Lu2ZnTiO6 (R-3)

This crystal was derived from La2ZnPtO6 (R-3; itself a constructed crystal) by replacing Pt by Ti, then replacing La by Lu.

Our DFT code relaxed the cell in r2SCAN, with our DFT code's soft PAW datasets, plane waves to 500 eV, Gaussian smearing of 0.02 eV. A copy was also relaxed with the hybrid HSE06 (our DFT code), PBEsol (our DFT code) and the machine-learned potential SevenNet-0.

Computing times, on virtual CPUs of a shared AMD EPYC server
Method | k-points | One run
r2SCAN (our DFT code) | 5×5×5 | 25 s on 1 CPU
PBEsol (our DFT code) | 5×5×5 | 19 s on 1 CPU
r2SCAN+D3(BJ)-ATM (our DFT code) | 5×5×5 | 18 s on 1 CPU
MS-B86bl (VASP) | 5×5×5 | not given
HSE06 (our DFT code) | 3×3×3 | 34 s on 1 CPU
B1WC (VASP) | 3×3×3 | not given
SevenNet-0 | n/a | under 1 s on 1 CPU
One run is the wall time to compute the 10-atom cell from scratch, at fixed geometry with those k-points, plus any analysis of its bands, orbitals and charges, which differs between methods. Semilocal runs correct the energies, forces and stresses of HSE06 (our DFT code) and B1WC (VASP) for a coarse k-mesh, and a single run's time leaves them out.

A static permittivity above about 25 can be sensitive to the pseudopotential for Ti. Programs then differ by 10 to 40%, and two that agree can share an error. The HSE06 k-mesh is coarse, which can put its gap about 0.05 eV off.

{"space_group": "R-3 (No. 148, hexagonal axes)", "abc_angstrom": [5.462, 5.462, 13.45], "angles": [90, 90, 120], "sites": [["O", "18f", 0.0714, 0.3624, 0.0791], ["Zn", "3a", 0, 0, 0], ["Lu", "6c", 0, 0, 0.277], ["Ti", "3b", 0, 0, 0.5]]}

Lu has 6 O at 2.16 to 2.40 Å; Ti has 6 O at 1.95 Å; Zn has 6 O at 2.10 Å.

At 0 K, r2SCAN finds no imaginary vibration at the zone centre.

Property | r2SCAN | HSE06 | PBEsol | SevenNet-0
Band gap (eV) | 3.51 | 4.94 | 3.08 | n/a
Formation energy (eV/atom) | −3.176 | −3.030 | −2.956 | −2.985
Volume per atom (Å³) | 11.58 | 11.66 | 11.51 | 11.99
Mean static permittivity | 33.2 | n/a | 33.1 | n/a
Bulk modulus (GPa) | n/a | 135 | 133 | 124
Harmonic-mean hole mass (m_e) | 1.06 | 1.03 | 1.03 | n/a
Mean electronic permittivity | 4.78 | n/a | 5.27 | n/a
Shear modulus (GPa) | n/a | 65 | 59 | 55

In r2SCAN the gap is nearly direct; the valence edge is mainly O p; the conduction edge is mainly Ti d.